Relaxed crystal structures

CdZn26S27 (F-43m), relaxed in r2SCAN:
{"group": "F-43m", "cell": {"a": 16.224}, "sites": [["Cd", "4a", 0, 0, 0], ["Zn", "48h", 0.168, 0.168, -0.0003], ["Zn", "24f", 0.3333, 0, 0], ["Zn", "16e", 0.3334, 0.3334, 0.3334], ["Zn", "16e", 0.6667, 0.6667, 0.6667], ["S", "16e", 0.0887, 0.0887, 0.0887], ["S", "48h", 0.0834, 0.0834, 0.75], ["S", "24g", 0.0837, 0.25, 0.25], ["S", "16e", 0.4167, 0.4167, 0.4167], ["S", "4d", 0.75, 0.75, 0.75]]}

PbZn26S27 (F-43m), relaxed in r2SCAN:
{"group": "F-43m", "cell": {"a": 16.299}, "sites": [["Pb", "4a", 0, 0, 0], ["Zn", "48h", 0.1694, 0.1694, -0.0007], ["Zn", "24f", 0.3334, 0, 0], ["Zn", "16e", 0.3333, 0.3333, 0.3333], ["Zn", "16e", 0.6667, 0.6667, 0.6667], ["S", "16e", 0.0964, 0.0964, 0.0964], ["S", "48h", 0.0835, 0.0835, 0.75], ["S", "24g", 0.0839, 0.25, 0.25], ["S", "16e", 0.4167, 0.4167, 0.4167], ["S", "4d", 0.75, 0.75, 0.75]]}

CaZn26S27 (F-43m), relaxed in r2SCAN:
{"group": "F-43m", "cell": {"a": 16.267}, "sites": [["Ca", "4a", 0, 0, 0], ["Zn", "48h", 0.1688, 0.1688, -0.0002], ["Zn", "24f", 0.3333, 0, 0], ["Zn", "16e", 0.3334, 0.3334, 0.3334], ["Zn", "16e", 0.6667, 0.6667, 0.6667], ["S", "16e", 0.0925, 0.0925, 0.0925], ["S", "48h", 0.0835, 0.0835, 0.75], ["S", "24g", 0.0839, 0.25, 0.25], ["S", "16e", 0.4167, 0.4167, 0.4167], ["S", "4d", 0.75, 0.75, 0.75]]}

CaZn25S26 (R3), relaxed in r2SCAN:
{"group": "R3", "cell": {"a": 13.819, "c": 18.793}, "sites": [["Ca", "3a", 0, 0, 0], ["Zn", "3a", 0, 0, 0.4999], ["Zn", "9b", 0.2352, -0.0756, 0.001], ["Zn", "9b", -0.2367, 0.075, -0.0024], ["Zn", "9b", 0.5366, 0.1547, -0.0009], ["Zn", "9b", -0.537, -0.1542, 0.0012], ["Zn", "9b", 0.1824, 0.053, 0.1709], ["Zn", "9b", -0.3581, -0.1038, 0.1662], ["Zn", "9b", 0.4116, -0.0248, 0.1663], ["Zn", "9b", 0.4828, 0.2805, 0.1619], ["S", "3a", 0, 0, 0.14], ["S", "3a", 0, 0, 0.6246], ["S", "9b", 0.2324, -0.0743, 0.1255], ["S", "9b", -0.2299, 0.0738, 0.122], ["S", "9b", 0.5389, 0.1542, 0.1237], ["S", "9b", -0.5375, -0.1537, 0.1258], ["S", "9b", 0.1783, 0.0491, 0.2948], ["S", "9b", -0.3587, -0.1071, 0.2909], ["S", "9b", 0.413, -0.0245, 0.2911], ["S", "9b", -0.2008, -0.0591, -0.0485]]}

NaZn25S25Cl (R3), relaxed in r2SCAN:
{"group": "R3", "cell": {"a": 13.807, "c": 18.768}, "sites": [["Na", "3a", 0, 0, -0.002], ["Zn", "3a", 0, 0, 0.4907], ["Zn", "9b", 0.2311, -0.0755, -0.01], ["Zn", "9b", -0.2339, 0.0738, -0.0129], ["Zn", "9b", 0.5367, 0.1549, -0.0099], ["Zn", "9b", -0.5357, -0.1523, -0.0086], ["Zn", "9b", 0.1996, 0.0585, 0.1642], ["Zn", "9b", -0.3582, -0.1032, 0.1578], ["Zn", "9b", 0.4127, -0.0244, 0.157], ["Zn", "9b", 0.4858, 0.282, 0.156], ["Cl", "3a", 0, 0, 0.1352], ["S", "3a", 0, 0, 0.6151], ["S", "9b", 0.232, -0.0757, 0.1155], ["S", "9b", -0.2313, 0.0742, 0.1127], ["S", "9b", 0.5386, 0.1543, 0.1145], ["S", "9b", -0.5374, -0.1539, 0.116], ["S", "9b", 0.1784, 0.0491, 0.2856], ["S", "9b", -0.3597, -0.1065, 0.2819], ["S", "9b", 0.4122, -0.025, 0.2816], ["S", "9b", -0.1935, -0.0566, -0.0556]]}

TlZn25PS25 (R3), relaxed in r2SCAN:
{"group": "R3", "cell": {"a": 13.805, "c": 18.777}, "sites": [["Tl", "3a", 0, 0, 0.002], ["Zn", "3a", 0, 0, 0.4908], ["Zn", "9b", 0.2344, -0.0752, -0.0072], ["Zn", "9b", -0.235, 0.0763, -0.0099], ["Zn", "9b", 0.5373, 0.154, -0.0103], ["Zn", "9b", -0.5386, -0.1546, -0.0082], ["Zn", "9b", 0.1821, 0.0528, 0.1598], ["Zn", "9b", -0.358, -0.1037, 0.1571], ["Zn", "9b", 0.4119, -0.0258, 0.1573], ["Zn", "9b", 0.4864, 0.2823, 0.153], ["P", "3a", 0, 0, 0.1326], ["S", "3a", 0, 0, 0.6156], ["S", "9b", 0.2335, -0.0749, 0.1168], ["S", "9b", -0.2319, 0.0755, 0.1143], ["S", "9b", 0.538, 0.1538, 0.1145], ["S", "9b", -0.5374, -0.1541, 0.1165], ["S", "9b", 0.1806, 0.0511, 0.2854], ["S", "9b", -0.3581, -0.1048, 0.2819], ["S", "9b", 0.4125, -0.0247, 0.2822], ["S", "9b", -0.1916, -0.0557, -0.0558]]}

CdZn25OS25 (R3), relaxed in r2SCAN:
{"group": "R3", "cell": {"a": 13.689, "c": 18.654}, "sites": [["Cd", "3a", 0, 0, 0.014], ["Zn", "3a", 0, 0, 0.4998], ["Zn", "9b", 0.2329, -0.0792, -0.0012], ["Zn", "9b", -0.2324, 0.0778, -0.0004], ["Zn", "9b", 0.538, 0.154, -0.0001], ["Zn", "9b", -0.5377, -0.1539, 0.0006], ["Zn", "9b", 0.1589, 0.0447, 0.1645], ["Zn", "9b", -0.359, -0.1015, 0.1658], ["Zn", "9b", 0.4062, -0.0249, 0.1662], ["Zn", "9b", 0.4838, 0.2792, 0.1659], ["O", "3a", 0, 0, 0.1348], ["S", "3a", 0, 0, 0.6247], ["S", "9b", 0.2254, -0.0761, 0.1239], ["S", "9b", -0.2246, 0.0765, 0.1244], ["S", "9b", 0.5395, 0.1535, 0.1248], ["S", "9b", -0.5395, -0.1527, 0.1251], ["S", "9b", 0.1755, 0.0493, 0.2897], ["S", "9b", -0.3592, -0.1038, 0.291], ["S", "9b", 0.4097, -0.0254, 0.2911], ["S", "9b", -0.1873, -0.0537, -0.0428]]}

CaZn25OS25 (R3), relaxed in r2SCAN:
{"group": "R3", "cell": {"a": 13.683, "c": 18.777}, "sites": [["Ca", "3a", 0, 0, 0.014], ["Zn", "3a", 0, 0, 0.4892], ["Zn", "9b", 0.2313, -0.0785, -0.012], ["Zn", "9b", -0.2327, 0.076, -0.0132], ["Zn", "9b", 0.5374, 0.1539, -0.0119], ["Zn", "9b", -0.5368, -0.1528, -0.0085], ["Zn", "9b", 0.1605, 0.0456, 0.1595], ["Zn", "9b", -0.3578, -0.101, 0.155], ["Zn", "9b", 0.4063, -0.024, 0.155], ["Zn", "9b", 0.4822, 0.2785, 0.1523], ["O", "3a", 0, 0, 0.1327], ["S", "3a", 0, 0, 0.6133], ["S", "9b", 0.2246, -0.0748, 0.1132], ["S", "9b", -0.2229, 0.0755, 0.1116], ["S", "9b", 0.5395, 0.1533, 0.1121], ["S", "9b", -0.5389, -0.1522, 0.1151], ["S", "9b", 0.1761, 0.0493, 0.2823], ["S", "9b", -0.3588, -0.1042, 0.2796], ["S", "9b", 0.4103, -0.0248, 0.2794], ["S", "9b", -0.1894, -0.0548, -0.058]]}

CaZn26OS26 (P1), relaxed in r2SCAN:
{"group": "P1", "cell": {"a": 10.053, "b": 10.052, "c": 11.456, "alpha": 100.55, "beta": 78.93, "gamma": 110.78}, "sites": [["Ca", "1a", 0.0167, 0.0278, 0.0352], ["Zn", "1a", 0.3342, 0.5551, 0.0359], ["Zn", "1a", 0.6579, 0.1127, 0.0743], ["Zn", "1a", 0.0026, 0.6575, 0.11], ["Zn", "1a", 0.3135, 0.2252, 0.1625], ["Zn", "1a", 0.6646, 0.7771, 0.1835], ["Zn", "1a", 0.0154, 0.3221, 0.2286], ["Zn", "1a", 0.3345, 0.8903, 0.2575], ["Zn", "1a", 0.674, 0.4429, 0.2927], ["Zn", "1a", 0.0169, 0.0235, 0.3257], ["Zn", "1a", 0.3381, 0.5592, 0.3724], ["Zn", "1a", 0.67, 0.1116, 0.4047], ["Zn", "1a", 0.0045, 0.6731, 0.4396], ["Zn", "1a", 0.3395, 0.2255, 0.4827], ["Zn", "1a", 0.6758, 0.7829, 0.5123], ["Zn", "1a", 0.0031, 0.3365, 0.5555], ["Zn", "1a", 0.3368, 0.8916, 0.592], ["Zn", "1a", 0.6731, 0.4477, 0.627], ["Zn", "1a", 0.0032, 0.0016, 0.6618], ["Zn", "1a", 0.337, 0.5581, 0.7014], ["Zn", "1a", 0.669, 0.1123, 0.7391], ["Zn", "1a", 0.0012, 0.6674, 0.775], ["Zn", "1a", 0.3375, 0.2261, 0.8123], ["Zn", "1a", 0.6682, 0.7776, 0.8481], ["Zn", "1a", 0.0022, 0.3361, 0.8857], ["Zn", "1a", 0.3359, 0.8869, 0.9247], ["Zn", "1a", 0.663, 0.4423, 0.9634], ["O", "1a", 0.0974, 0.1609, 0.2011], ["S", "1a", 0.4151, 0.694, 0.2125], ["S", "1a", 0.76, 0.248, 0.2454], ["S", "1a", 0.0843, 0.8134, 0.2812], ["S", "1a", 0.4218, 0.3643, 0.3253], ["S", "1a", 0.7622, 0.9227, 0.3527], ["S", "1a", 0.088, 0.4764, 0.3983], ["S", "1a", 0.42, 0.0287, 0.4327], ["S", "1a", 0.7547, 0.5848, 0.4677], ["S", "1a", 0.0896, 0.1441, 0.5059], ["S", "1a", 0.4242, 0.6994, 0.5444], ["S", "1a", 0.7529, 0.2504, 0.5803], ["S", "1a", 0.0861, 0.8067, 0.6167], ["S", "1a", 0.4235, 0.3653, 0.6556], ["S", "1a", 0.7532, 0.9176, 0.6903], ["S", "1a", 0.0866, 0.4748, 0.7284], ["S", "1a", 0.4185, 0.0288, 0.7678], ["S", "1a", 0.7506, 0.5824, 0.8046], ["S", "1a", 0.0895, 0.146, 0.8311], ["S", "1a", 0.4184, 0.6925, 0.8775], ["S", "1a", 0.7504, 0.2505, 0.9149], ["S", "1a", 0.0879, 0.7916, 0.9506], ["S", "1a", 0.4101, 0.3557, 0.9948], ["S", "1a", 0.7334, 0.9141, 0.0269], ["S", "1a", 0.0839, 0.4603, 0.0672], ["S", "1a", 0.4063, 0.0333, 0.1029], ["S", "1a", 0.7512, 0.5829, 0.1363]]}

PbZn26OS26 (P1), relaxed in r2SCAN:
{"group": "P1", "cell": {"a": 10.062, "b": 10.059, "c": 11.482, "alpha": 100.33, "beta": 78.83, "gamma": 110.67}, "sites": [["Pb", "1a", 0.0167, 0.0278, 0.0352], ["Zn", "1a", 0.3392, 0.5612, 0.0375], ["Zn", "1a", 0.6627, 0.1203, 0.076], ["Zn", "1a", 0.0079, 0.6642, 0.1121], ["Zn", "1a", 0.32, 0.2339, 0.1663], ["Zn", "1a", 0.6691, 0.7824, 0.1856], ["Zn", "1a", 0.0225, 0.3307, 0.2318], ["Zn", "1a", 0.3394, 0.8967, 0.2586], ["Zn", "1a", 0.6812, 0.4501, 0.2944], ["Zn", "1a", 0.0237, 0.0325, 0.3276], ["Zn", "1a", 0.3429, 0.5651, 0.3741], ["Zn", "1a", 0.6751, 0.1176, 0.4048], ["Zn", "1a", 0.0104, 0.6813, 0.4407], ["Zn", "1a", 0.3446, 0.2321, 0.4838], ["Zn", "1a", 0.6806, 0.7892, 0.512], ["Zn", "1a", 0.0082, 0.3417, 0.5555], ["Zn", "1a", 0.3426, 0.8983, 0.5929], ["Zn", "1a", 0.6775, 0.4528, 0.6269], ["Zn", "1a", 0.0067, 0.006, 0.662], ["Zn", "1a", 0.341, 0.5633, 0.7018], ["Zn", "1a", 0.6743, 0.119, 0.7397], ["Zn", "1a", 0.0049, 0.6694, 0.7717], ["Zn", "1a", 0.3441, 0.233, 0.8151], ["Zn", "1a", 0.6697, 0.7795, 0.8447], ["Zn", "1a", 0.0067, 0.3433, 0.889], ["Zn", "1a", 0.3427, 0.8947, 0.9262], ["Zn", "1a", 0.6681, 0.4486, 0.9647], ["O", "1a", 0.1124, 0.1832, 0.2203], ["S", "1a", 0.4196, 0.6999, 0.2138], ["S", "1a", 0.7662, 0.2545, 0.2457], ["S", "1a", 0.0893, 0.8206, 0.2817], ["S", "1a", 0.4305, 0.3731, 0.328], ["S", "1a", 0.7678, 0.9291, 0.3527], ["S", "1a", 0.0933, 0.4859, 0.4015], ["S", "1a", 0.425, 0.0349, 0.4333], ["S", "1a", 0.7608, 0.592, 0.4689], ["S", "1a", 0.0949, 0.15, 0.509], ["S", "1a", 0.4292, 0.7058, 0.5456], ["S", "1a", 0.7578, 0.2559, 0.5802], ["S", "1a", 0.0918, 0.8135, 0.6176], ["S", "1a", 0.428, 0.3708, 0.6571], ["S", "1a", 0.7572, 0.9233, 0.6902], ["S", "1a", 0.0908, 0.4779, 0.7288], ["S", "1a", 0.4237, 0.0352, 0.7687], ["S", "1a", 0.7549, 0.587, 0.8043], ["S", "1a", 0.0947, 0.1525, 0.8298], ["S", "1a", 0.4208, 0.6971, 0.8778], ["S", "1a", 0.7554, 0.2563, 0.9155], ["S", "1a", 0.0941, 0.7909, 0.9466], ["S", "1a", 0.4159, 0.3624, 0.9964], ["S", "1a", 0.7289, 0.9148, 0.0249], ["S", "1a", 0.089, 0.4672, 0.0688], ["S", "1a", 0.4113, 0.0401, 0.1039], ["S", "1a", 0.7569, 0.5895, 0.1367]]}

TlZn26S26F (P1), relaxed in r2SCAN:
{"group": "P1", "cell": {"a": 10.073, "b": 10.079, "c": 11.474, "alpha": 100.33, "beta": 78.85, "gamma": 110.6}, "sites": [["Tl", "1a", 0.0167, 0.0278, 0.0352], ["Zn", "1a", 0.3355, 0.5547, 0.0182], ["Zn", "1a", 0.661, 0.107, 0.0543], ["Zn", "1a", 0.0032, 0.6576, 0.0881], ["Zn", "1a", 0.3397, 0.2325, 0.1412], ["Zn", "1a", 0.6651, 0.7739, 0.1626], ["Zn", "1a", 0.0092, 0.3386, 0.2135], ["Zn", "1a", 0.336, 0.8883, 0.2406], ["Zn", "1a", 0.678, 0.4437, 0.2765], ["Zn", "1a", 0.0069, 0.0041, 0.3187], ["Zn", "1a", 0.3382, 0.5571, 0.3551], ["Zn", "1a", 0.6697, 0.1097, 0.3881], ["Zn", "1a", 0.0052, 0.673, 0.4252], ["Zn", "1a", 0.3387, 0.2221, 0.4654], ["Zn", "1a", 0.6729, 0.7791, 0.4961], ["Zn", "1a", 0.0021, 0.3317, 0.5376], ["Zn", "1a", 0.3368, 0.8892, 0.5755], ["Zn", "1a", 0.671, 0.4435, 0.6093], ["Zn", "1a", 0.0023, -0.0011, 0.648], ["Zn", "1a", 0.3344, 0.5531, 0.6841], ["Zn", "1a", 0.6688, 0.1093, 0.722], ["Zn", "1a", 0.0007, 0.6616, 0.7553], ["Zn", "1a", 0.3333, 0.2204, 0.7957], ["Zn", "1a", 0.6657, 0.7725, 0.8281], ["Zn", "1a", 0.002, 0.3287, 0.868], ["Zn", "1a", 0.333, 0.8839, 0.9063], ["Zn", "1a", 0.666, 0.4411, 0.9443], ["F", "1a", 0.1283, 0.2063, 0.2271], ["S", "1a", 0.415, 0.6912, 0.195], ["S", "1a", 0.759, 0.2451, 0.2277], ["S", "1a", 0.0855, 0.8077, 0.2624], ["S", "1a", 0.4279, 0.3661, 0.3109], ["S", "1a", 0.7577, 0.9178, 0.335], ["S", "1a", 0.0881, 0.4783, 0.3845], ["S", "1a", 0.4199, 0.0259, 0.4152], ["S", "1a", 0.756, 0.5838, 0.4515], ["S", "1a", 0.0885, 0.1392, 0.4896], ["S", "1a", 0.4224, 0.696, 0.5276], ["S", "1a", 0.7524, 0.2471, 0.5624], ["S", "1a", 0.0868, 0.8055, 0.6001], ["S", "1a", 0.4217, 0.3608, 0.6385], ["S", "1a", 0.7525, 0.9146, 0.6719], ["S", "1a", 0.0848, 0.468, 0.7102], ["S", "1a", 0.4189, 0.0266, 0.7502], ["S", "1a", 0.7503, 0.5788, 0.785], ["S", "1a", 0.087, 0.139, 0.8164], ["S", "1a", 0.4163, 0.689, 0.8585], ["S", "1a", 0.7505, 0.2476, 0.8971], ["S", "1a", 0.0873, 0.7865, 0.9279], ["S", "1a", 0.413, 0.3562, 0.9749], ["S", "1a", 0.7294, 0.9067, 0.0052], ["S", "1a", 0.0853, 0.4604, 0.0473], ["S", "1a", 0.408, 0.0297, 0.0847], ["S", "1a", 0.7523, 0.5804, 0.1179]]}

YbZn26OS26 (P1), relaxed in r2SCAN:
{"group": "P1", "cell": {"a": 10.059, "b": 10.058, "c": 11.448, "alpha": 100.64, "beta": 78.97, "gamma": 110.82}, "sites": [["Yb", "1a", 0.016, 0.0267, 0.0338], ["Zn", "1a", 0.3345, 0.5561, 0.0375], ["Zn", "1a", 0.6589, 0.1142, 0.0765], ["Zn", "1a", 0.0024, 0.6588, 0.1127], ["Zn", "1a", 0.3129, 0.2241, 0.1618], ["Zn", "1a", 0.6651, 0.7776, 0.1861], ["Zn", "1a", 0.0142, 0.3213, 0.2281], ["Zn", "1a", 0.3347, 0.8906, 0.2593], ["Zn", "1a", 0.6725, 0.4432, 0.2947], ["Zn", "1a", 0.0156, 0.0222, 0.3254], ["Zn", "1a", 0.3373, 0.5588, 0.3735], ["Zn", "1a", 0.6696, 0.1122, 0.4068], ["Zn", "1a", 0.0041, 0.6722, 0.4412], ["Zn", "1a", 0.3387, 0.2257, 0.4838], ["Zn", "1a", 0.675, 0.783, 0.5146], ["Zn", "1a", 0.003, 0.3367, 0.5568], ["Zn", "1a", 0.3367, 0.8917, 0.5934], ["Zn", "1a", 0.6726, 0.4481, 0.6288], ["Zn", "1a", 0.003, 0.0017, 0.6627], ["Zn", "1a", 0.3368, 0.5586, 0.7032], ["Zn", "1a", 0.6691, 0.113, 0.7408], ["Zn", "1a", 0.0011, 0.6681, 0.7766], ["Zn", "1a", 0.3381, 0.2268, 0.8141], ["Zn", "1a", 0.6686, 0.7784, 0.8499], ["Zn", "1a", 0.002, 0.3372, 0.8879], ["Zn", "1a", 0.3368, 0.8884, 0.9266], ["Zn", "1a", 0.6634, 0.4434, 0.9652], ["O", "1a", 0.0964, 0.1598, 0.2006], ["S", "1a", 0.4156, 0.6946, 0.2143], ["S", "1a", 0.7592, 0.2491, 0.248], ["S", "1a", 0.0845, 0.8134, 0.2837], ["S", "1a", 0.4203, 0.3637, 0.3259], ["S", "1a", 0.7612, 0.923, 0.3556], ["S", "1a", 0.0873, 0.4754, 0.399], ["S", "1a", 0.4197, 0.0293, 0.4347], ["S", "1a", 0.7541, 0.5852, 0.4698], ["S", "1a", 0.0888, 0.1438, 0.5066], ["S", "1a", 0.4235, 0.6993, 0.546], ["S", "1a", 0.7529, 0.2513, 0.5824], ["S", "1a", 0.086, 0.807, 0.6185], ["S", "1a", 0.423, 0.3656, 0.6571], ["S", "1a", 0.7532, 0.9184, 0.6925], ["S", "1a", 0.0864, 0.4754, 0.7303], ["S", "1a", 0.4187, 0.0294, 0.7694], ["S", "1a", 0.7507, 0.5833, 0.8065], ["S", "1a", 0.0897, 0.1469, 0.8331], ["S", "1a", 0.4189, 0.6937, 0.8793], ["S", "1a", 0.7504, 0.2513, 0.9169], ["S", "1a", 0.0882, 0.7933, 0.9529], ["S", "1a", 0.411, 0.3571, 0.9961], ["S", "1a", 0.7348, 0.9154, 0.0295], ["S", "1a", 0.0842, 0.4622, 0.0687], ["S", "1a", 0.4076, 0.0336, 0.1047], ["S", "1a", 0.7512, 0.5835, 0.1385]]}

CdZn25OS25 (R3), relaxed in HSE06:
{"group": "R3", "cell": {"a": 13.776, "c": 18.766}, "sites": [["Cd", "3a", 0, 0, 0.014], ["Zn", "3a", 0, 0, 0.5008], ["Zn", "9b", 0.2329, -0.0793, -0.0002], ["Zn", "9b", -0.2323, 0.0779, 0.0008], ["Zn", "9b", 0.5381, 0.154, 0.001], ["Zn", "9b", -0.5379, -0.154, 0.0015], ["Zn", "9b", 0.1584, 0.0445, 0.1652], ["Zn", "9b", -0.359, -0.1015, 0.1668], ["Zn", "9b", 0.4062, -0.025, 0.1672], ["Zn", "9b", 0.4838, 0.2793, 0.1671], ["O", "3a", 0, 0, 0.1346], ["S", "3a", 0, 0, 0.6258], ["S", "9b", 0.2254, -0.0761, 0.1249], ["S", "9b", -0.2247, 0.0765, 0.1255], ["S", "9b", 0.5395, 0.1536, 0.126], ["S", "9b", -0.5395, -0.1527, 0.1261], ["S", "9b", 0.1754, 0.0493, 0.2905], ["S", "9b", -0.3592, -0.1037, 0.2921], ["S", "9b", 0.4096, -0.0254, 0.2921], ["S", "9b", -0.1868, -0.0535, -0.0415]]}

CdZn25OS25 (R3), relaxed in PBEsol:
{"group": "R3", "cell": {"a": 13.608, "c": 18.536}, "sites": [["Cd", "3a", 0, 0, 0.014], ["Zn", "3a", 0, 0, 0.5006], ["Zn", "9b", 0.2331, -0.0792, -0.0003], ["Zn", "9b", -0.2325, 0.0779, 0.0006], ["Zn", "9b", 0.538, 0.154, 0.0008], ["Zn", "9b", -0.5378, -0.154, 0.0013], ["Zn", "9b", 0.1594, 0.0447, 0.1651], ["Zn", "9b", -0.3591, -0.1015, 0.1666], ["Zn", "9b", 0.4062, -0.025, 0.167], ["Zn", "9b", 0.4839, 0.2793, 0.1668], ["O", "3a", 0, 0, 0.1351], ["S", "3a", 0, 0, 0.6256], ["S", "9b", 0.2256, -0.0761, 0.1248], ["S", "9b", -0.2247, 0.0766, 0.1254], ["S", "9b", 0.5396, 0.1536, 0.1258], ["S", "9b", -0.5396, -0.1527, 0.126], ["S", "9b", 0.1755, 0.0493, 0.2904], ["S", "9b", -0.3592, -0.1039, 0.2919], ["S", "9b", 0.4097, -0.0254, 0.292], ["S", "9b", -0.1874, -0.0537, -0.0418]]}
